Relaxed crystal structures

CsLiCl2 (C2/c), relaxed in r2SCAN+rVV10:
{"group": "C2/c", "cell": {"a": 7.17, "b": 13.425, "c": 9.688, "beta": 97.35}, "sites": [["Cs", "8f", 0.2215, 0.0981, 0.4366], ["Li", "8f", 0.241, 0.1973, 0.8664], ["Cl", "4e", 0, 0.3157, 0.25], ["Cl", "4e", 0, 0.897, 0.25], ["Cl", "8f", 0.1997, 0.3676, 0.9081]]}

CsSr2Cl5 (I4/mcm), relaxed in r2SCAN+rVV10:
{"group": "I4/mcm", "cell": {"a": 8.138, "c": 14.289}, "sites": [["Cs", "4a", 0, 0, 0.25], ["Sr", "8h", 0.1595, 0.6595, 0], ["Cl", "4c", 0, 0, 0], ["Cl", "16l", 0.1451, 0.6451, 0.3751]]}

CsMgAlCl6 (P312), relaxed in r2SCAN+rVV10:
{"group": "P312", "cell": {"a": 6.258, "c": 7.777}, "sites": [["Cs", "1a", 0, 0, 0], ["Mg", "1d", "1/3", "2/3", 0.5], ["Al", "1f", "2/3", "1/3", 0.5], ["Cl", "6l", 0.3754, 0.0187, 0.3257]]}

CsMgAlCl6 (F-43m), relaxed in r2SCAN+rVV10:
{"group": "F-43m", "cell": {"a": 9.746}, "sites": [["Cs", "4c", 0.25, 0.25, 0.25], ["Al", "4a", 0, 0, 0], ["Mg", "4b", 0.5, 0.5, 0.5], ["Cl", "24f", 0.2404, 0, 0]]}

CsCaZnCl5 (C2/c), relaxed in r2SCAN+rVV10:
{"group": "C2/c", "cell": {"a": 9.085, "b": 12.199, "c": 9.678, "beta": 113.6}, "sites": [["Cs", "4e", 0, 0.1506, 0.25], ["Ca", "4b", 0.5, 0, 0.5], ["Zn", "4e", 0, 0.1899, 0.75], ["Cl", "4e", 0.5, 0.0785, 0.75], ["Cl", "8f", 0.1879, 0.0837, 0.9301], ["Cl", "8f", 0.3949, 0.2078, 0.3842]]}

CsCaMgCl5 (C2/c), relaxed in r2SCAN+rVV10:
{"group": "C2/c", "cell": {"a": 9.104, "b": 12.345, "c": 9.775, "beta": 112.9}, "sites": [["Cs", "4e", 0, 0.155, 0.25], ["Ca", "4b", 0.5, 0, 0.5], ["Mg", "4e", 0, 0.1894, 0.75], ["Cl", "4e", 0.5, 0.0756, 0.75], ["Cl", "8f", 0.1891, 0.0788, 0.9303], ["Cl", "8f", 0.3954, 0.2053, 0.3898]]}

CsCa2Cl5 (Cmcm), relaxed in r2SCAN+rVV10:
{"group": "Cmcm", "cell": {"a": 5.307, "b": 14.659, "c": 14.478}, "sites": [["Cs", "4c", 0, 0.2085, 0.25], ["Ca", "8f", 0, 0.1317, 0.5564], ["Cl", "4c", 0, 0.8392, 0.25], ["Cl", "8f", 0, 0.0435, 0.106], ["Cl", "8f", 0, 0.3142, 0.0357]]}

CsNaHfCl6 (F-43m), relaxed in r2SCAN+rVV10:
{"group": "F-43m", "cell": {"a": 10.379}, "sites": [["Cs", "4a", 0, 0, 0], ["Na", "4c", 0.25, 0.25, 0.25], ["Hf", "4d", 0.75, 0.75, 0.75], ["Cl", "24g", 0.5141, 0.25, 0.25]]}

CsCaZnCl5 (P-1), relaxed in r2SCAN+rVV10:
{"group": "P-1", "cell": {"a": 7.57, "b": 7.238, "c": 9.53, "alpha": 98.14, "beta": 112.02, "gamma": 106.36}, "sites": [["Cs", "2i", 0.3171, 0.6319, 0.3382], ["Ca", "1a", 0, 0, 0], ["Ca", "1b", 0, 0, 0.5], ["Zn", "2i", 0.3457, 0.7026, 0.8239], ["Cl", "2i", 0.1554, 0.7069, 0.9582], ["Cl", "2i", 0.1923, 1.068, 0.3157], ["Cl", "2i", 0.1904, 0.4081, 0.6255], ["Cl", "2i", 0.3406, 0.9417, 0.6929], ["Cl", "2i", 0.3394, 0.2889, 0.0274]]}

CsNaSr2Cl6 (Pmn21), relaxed in r2SCAN+rVV10:
{"group": "Pmn2_1", "cell": {"a": 10.624, "b": 7.911, "c": 7.397}, "sites": [["Cs", "2a", 0, 0.1895, 0], ["Na", "2a", 0, 0.6622, 0.4377], ["Sr", "4b", 0.2452, 0.7558, 0.976], ["Cl", "2a", 0, 0.3153, 0.5728], ["Cl", "2a", 0, 0.7817, 0.8054], ["Cl", "4b", 0.1812, 0.4814, 0.2054], ["Cl", "4b", 0.1812, 0.9292, 0.3093]]}
